Relaxed surfaces of VB2 (P6/mmm)

Miller indices refer to the conventional cell with roughly a = 3.0 Å, c = 3.0 Å. A slab's termination, or an adsorbate's site, needn't be the most stable one. Unless it was free, the lattice is the bulk crystal's, which may come from another functional.

A (10-11) slab (16 B and 8 V atoms), relaxed in r2SCAN:
24
Lattice="2.9856 0 0 1.4928 3.97 0 0 0 28.9484" pbc="T T F"
B 1.493 0.596 7.32
V 2.986 2.234 7.723
B 1.493 3.933 7.689
B 1.493 2.883 9.216
V 1.493 0.604 9.591
B 2.986 2.306 9.888
B 2.986 1.184 11.199
V 1.493 2.888 11.542
B 1.493 0.619 11.848
B 2.986 3.47 13.163
V 2.986 1.206 13.492
B 1.493 2.91 13.822
B 1.493 1.784 15.126
V 2.986 3.488 15.457
B 2.986 1.224 15.786
B 2.986 0.105 17.1
V 1.493 1.806 17.407
B 2.986 3.51 17.749
B 2.986 2.388 19.061
V 2.986 0.12 19.357
B 1.493 1.812 19.732
V 2.986 2.46 21.226
B 1.493 0.761 21.259
B 2.986 0.128 21.629

A (11-22) slab (40 B and 20 V atoms), relaxed in r2SCAN:
60
Lattice="4.2414 0 0 0 10.3425 0 0 0 25.1631" pbc="T T F"
B 0.057 0.819 7.313
B 0.057 9.524 7.313
V 2.129 0 7.469
B 3.18 1.813 8.072
B 3.18 8.53 8.072
V 1.063 2.51 8.438
B 3.234 3.448 8.371
B 3.234 6.895 8.371
V 1.063 7.833 8.438
B 2.1 4.316 9.25
B 2.1 6.027 9.25
B 2.196 0.876 9.406
V 4.22 5.171 9.427
B 2.196 9.467 9.406
V 0.069 0 9.456
B 1.111 3.457 10.444
B 1.111 6.885 10.444
B 1.111 1.725 10.463
V 3.225 2.592 10.495
V 3.225 7.75 10.495
B 1.111 8.618 10.463
V 2.195 0 11.528
B 0.066 0.865 11.531
B 0.051 4.314 11.509
V 2.179 5.171 11.504
B 0.051 6.029 11.509
B 0.066 9.478 11.531
B 3.248 1.733 12.582
V 1.127 2.586 12.582
B 3.248 3.453 12.582
B 3.248 6.889 12.582
V 1.127 7.756 12.582
B 3.248 8.609 12.582
V 0.059 0 13.635
B 2.188 0.865 13.632
B 2.188 9.478 13.632
B 2.203 4.314 13.654
V 0.075 5.171 13.659
B 2.203 6.029 13.654
B 1.143 1.725 14.7
V 3.27 2.592 14.668
B 1.143 3.457 14.719
B 1.143 6.885 14.719
V 3.27 7.75 14.668
B 1.143 8.618 14.7
V 2.185 0 15.707
V 2.276 5.171 15.736
B 0.058 0.876 15.757
B 0.058 9.467 15.757
B 0.154 4.316 15.913
B 0.154 6.027 15.913
V 1.191 2.51 16.725
V 1.191 7.833 16.725
B 3.261 3.448 16.792
B 3.261 6.895 16.792
B 3.315 1.813 17.091
B 3.315 8.53 17.091
V 0.125 0 17.694
B 2.197 0.819 17.85
B 2.197 9.524 17.85

A (11-22) slab (20 B and 10 V atoms), relaxed in r2SCAN:
30
Lattice="4.2414 0 0 0 5.1713 0 0 0 24.1028" pbc="T T F"
B 0.051 0.826 7.302
B 0.051 4.345 7.302
V 2.102 0 7.465
B 3.166 1.736 8.163
B 3.166 3.435 8.163
V 1.056 2.586 8.364
B 2.179 0.875 9.406
B 2.179 4.296 9.406
V 0.051 0 9.453
B 1.099 1.727 10.447
B 1.099 3.445 10.447
V 3.222 2.586 10.464
V 2.194 0 11.527
B 0.067 0.86 11.535
B 0.067 4.311 11.535
B 3.238 1.725 12.568
V 1.111 2.586 12.576
B 3.238 3.446 12.568
V 0.083 0 13.639
B 2.205 0.859 13.656
B 2.205 4.312 13.656
V 3.254 2.586 14.649
B 1.126 1.711 14.697
B 1.126 3.461 14.697
V 2.249 0 15.739
B 0.139 0.849 15.94
B 0.139 4.322 15.94
V 1.202 2.586 16.638
B 3.254 1.76 16.801
B 3.254 3.412 16.801

A (20-23) slab (52 B and 26 V atoms), relaxed in r2SCAN:
78
Lattice="2.9856 0 0 0 19.644 0 0 0 24.8697" pbc="T T F"
V 0 0.081 7.453
B 0 2.312 7.467
B 1.493 12.242 7.581
B 1.493 1.625 7.661
B 0 11.506 7.895
V 1.493 3.832 8.189
B 1.493 6.194 8.24
V 0 13.684 8.204
B 0 16.061 8.224
B 0 5.49 8.487
B 1.493 15.372 8.499
B 0 10.045 8.848
V 1.493 17.575 8.939
B 1.493 0.24 8.956
V 0 7.698 8.953
B 1.493 9.36 9.365
B 0 19.201 9.524
V 0 1.855 9.704
V 1.493 11.669 9.69
B 0 4.153 9.77
B 1.493 13.996 9.783
B 1.493 3.458 10.322
B 0 13.287 10.333
V 1.493 5.738 10.472
B 1.493 8.044 10.547
V 0 15.556 10.497
B 0 17.831 10.58
B 0 7.344 11.093
B 1.493 17.145 11.106
V 0 9.622 11.245
V 1.493 19.441 11.246
B 1.493 2.092 11.376
B 0 11.911 11.386
B 0 1.413 11.906
B 1.493 11.225 11.902
V 0 3.693 12.044
V 1.493 13.511 12.046
B 0 5.989 12.165
B 1.493 15.795 12.183
B 1.493 5.309 12.686
B 0 15.115 12.705
V 1.493 7.593 12.823
V 0 17.411 12.826
B 0 0.047 12.963
B 1.493 9.879 12.968
B 0 9.193 13.484
B 1.493 19.012 13.494
V 1.493 1.663 13.623
V 0 11.482 13.624
B 1.493 3.959 13.763
B 0 13.76 13.777
B 0 3.273 14.29
B 1.493 13.06 14.323
V 0 5.548 14.372
V 1.493 15.366 14.398
B 0 7.817 14.536
B 1.493 17.646 14.547
B 1.493 7.108 15.087
B 0 16.951 15.1
V 1.493 9.435 15.18
V 0 19.249 15.166
B 0 1.903 15.345
B 1.493 11.744 15.505
B 1.493 1.22 15.914
V 1.493 3.529 15.931
V 0 13.406 15.916
B 0 11.059 16.022
B 1.493 5.732 16.37
B 0 15.614 16.383
B 0 5.043 16.646
B 1.493 14.91 16.63
V 0 7.42 16.666
V 1.493 17.272 16.681
B 0 9.598 16.974
B 1.493 19.479 17.209
B 1.493 8.862 17.289
V 0 1.379 17.417
B 0 18.792 17.403

A (20-23) slab (26 B and 13 V atoms), relaxed in r2SCAN with the first 17 atoms held:
39
Lattice="2.9856 0 0 1.4928 9.822 0 0 0 24.7375" pbc="T T F"
B 1.493 3.453 10.32
V 1.493 5.738 10.452
B 1.493 8.023 10.584
B 2.986 7.343 11.113
V 2.986 9.628 11.245
B 1.493 2.091 11.377
B 2.986 1.411 11.906
V 2.986 3.696 12.038
B 2.986 5.981 12.171
B 1.493 5.301 12.699
V 1.493 7.586 12.831
B 2.986 0.049 12.964
B 2.986 9.191 13.492
V 1.493 1.654 13.624
B 1.493 3.939 13.757
B 2.986 3.259 14.285
V 2.986 5.544 14.417
V 2.986 0.09 7.446
B 2.986 2.326 7.466
B 1.493 1.636 7.668
V 1.493 3.849 8.183
B 1.493 6.229 8.213
B 2.986 5.523 8.49
V 2.986 7.75 8.928
B 1.493 0.246 8.95
B 1.493 9.379 9.515
V 2.985 1.861 9.701
B 2.986 4.161 9.763
B 2.986 7.822 14.55
B 1.493 7.121 15.101
V 1.493 9.447 15.178
B 2.986 1.929 15.477
V 1.493 3.576 15.898
B 1.493 1.251 16.006
B 1.493 5.764 16.389
B 2.986 5.069 16.636
V 2.986 7.439 16.684
B 2.986 9.62 16.964
B 1.493 8.885 17.289
